Relaxed surfaces of N17V16 (P-6m2)

Miller indices refer to the conventional cell with roughly a = 2.7 Å, c = 43.2 Å. A slab's termination, or an adsorbate's site, needn't be the most stable one. Unless it was free, the lattice is the bulk crystal's, which may come from another functional.

A (10-11) slab (85 N and 80 V atoms, net moment 26.8 μB), relaxed in r2SCAN with the first 64 atoms held:
165
Lattice="2.7354 0 0 1.3677 43.2551 0 0 0 26.8986" pbc="T T F"
N 2.735 16.134 11.226
V 1.368 30.631 11.231
N 2.735 18.762 11.371
V 1.368 33.259 11.375
N 2.735 21.39 11.515
V 1.368 35.887 11.519
N 2.735 24.018 11.659
V 1.368 38.521 11.664
N 2.735 26.646 11.803
V 1.368 41.139 11.807
N 2.735 29.274 11.947
V 2.735 1.597 12.011
N 2.735 31.902 12.091
V 2.735 4.215 12.154
N 2.735 34.529 12.235
V 2.735 6.849 12.299
V 2.735 9.477 12.443
N 2.735 37.153 12.379
N 2.735 39.761 12.522
V 2.735 12.105 12.587
N 1.368 0.366 12.734
V 2.735 14.733 12.731
N 2.735 42.284 12.661
N 1.368 2.889 12.872
V 2.735 17.361 12.875
N 1.368 5.497 13.016
V 2.735 19.989 13.02
N 1.368 8.121 13.159
V 2.735 22.617 13.164
N 1.368 10.748 13.304
V 2.735 25.245 13.308
N 1.368 13.376 13.448
V 2.735 27.873 13.452
N 1.368 16.004 13.592
V 2.735 30.501 13.596
N 1.368 18.632 13.736
V 2.735 33.13 13.74
N 1.368 21.26 13.88
V 2.735 35.758 13.884
N 1.368 23.888 14.024
V 2.735 38.391 14.029
N 1.368 26.516 14.168
V 2.735 41.009 14.173
N 1.368 29.144 14.313
V 1.368 1.468 14.376
V 1.368 4.085 14.52
N 1.368 31.772 14.457
N 1.368 34.399 14.601
V 1.368 6.719 14.664
N 1.368 37.023 14.745
V 1.368 9.347 14.808
N 1.368 39.631 14.888
V 1.368 11.975 14.953
N 1.368 42.154 15.026
N 2.735 0.236 15.1
V 1.368 14.603 15.097
N 2.735 2.759 15.238
V 1.368 17.231 15.241
N 2.735 5.367 15.381
V 1.368 19.86 15.385
N 2.735 7.991 15.525
V 1.368 22.487 15.529
N 2.735 10.618 15.669
V 1.368 25.115 15.673
V 2.735 1.725 7.343
V 2.735 4.417 7.501
N 1.368 0.318 7.583
V 2.735 7.07 7.663
V 2.735 9.715 7.812
N 2.735 42.368 7.886
N 1.368 3.057 8.007
V 2.735 12.347 7.958
V 2.735 14.98 8.103
N 1.368 5.717 8.209
V 2.735 17.612 8.247
N 1.368 8.36 8.368
V 2.735 20.24 8.391
N 1.368 10.997 8.516
V 2.735 22.87 8.535
N 1.368 13.63 8.663
V 2.735 25.499 8.679
N 1.368 16.261 8.807
V 2.735 28.125 8.822
N 1.368 18.891 8.952
V 2.735 30.756 8.96
N 1.368 21.521 9.096
V 2.735 33.387 9.102
N 1.368 24.149 9.241
V 2.735 36.019 9.245
N 1.368 26.778 9.384
V 2.735 38.677 9.386
V 2.735 41.336 9.369
N 1.368 29.406 9.525
V 1.368 1.712 9.629
N 1.368 32.036 9.666
V 1.368 4.326 9.778
N 1.368 34.667 9.806
V 1.368 6.961 9.936
N 1.368 37.302 9.948
N 1.368 39.964 10.035
V 1.368 9.595 10.085
V 1.368 12.227 10.231
N 1.368 42.414 10.321
N 2.735 0.5 10.382
V 1.368 14.859 10.376
N 2.735 2.993 10.484
V 1.368 17.489 10.52
N 2.735 5.611 10.639
V 1.368 20.117 10.665
N 2.735 8.24 10.79
V 1.368 22.746 10.809
N 2.735 10.871 10.936
V 1.368 25.374 10.953
N 2.735 13.502 11.081
V 1.368 28.003 11.097
N 2.735 13.246 15.798
V 1.368 27.739 15.819
N 2.735 15.875 15.942
V 1.368 30.363 15.963
N 2.735 18.503 16.086
V 1.368 32.987 16.106
N 2.735 21.131 16.23
V 1.368 35.611 16.25
N 2.735 23.758 16.374
V 1.368 38.239 16.393
N 2.735 26.384 16.52
V 1.368 40.866 16.554
N 2.735 29.009 16.664
N 2.735 31.635 16.809
V 2.735 1.35 16.903
V 2.735 3.971 16.92
N 2.735 34.261 16.952
V 2.735 6.594 17.081
N 2.735 36.881 17.099
V 2.735 9.219 17.227
N 2.735 39.484 17.253
V 2.735 11.845 17.369
N 1.368 0.066 17.517
N 1.368 2.617 17.478
V 2.735 14.472 17.509
N 2.735 42.029 17.492
N 1.368 5.234 17.595
N 1.368 7.865 17.742
V 2.735 17.098 17.654
V 2.735 19.723 17.798
N 1.368 10.497 17.885
V 2.735 22.348 17.941
N 1.368 13.125 18.022
V 2.735 24.971 18.085
N 1.368 15.752 18.165
V 2.735 27.592 18.229
N 1.368 18.379 18.309
V 2.735 30.21 18.371
N 1.368 21.006 18.453
V 2.735 32.823 18.512
N 1.368 23.631 18.597
N 1.368 26.256 18.743
V 2.735 35.431 18.651
V 2.735 38.023 18.804
N 1.368 28.881 18.887
V 2.735 40.559 18.882
N 1.368 31.507 19.032
N 1.368 34.136 19.175
N 1.368 36.775 19.328
N 1.368 39.485 19.498
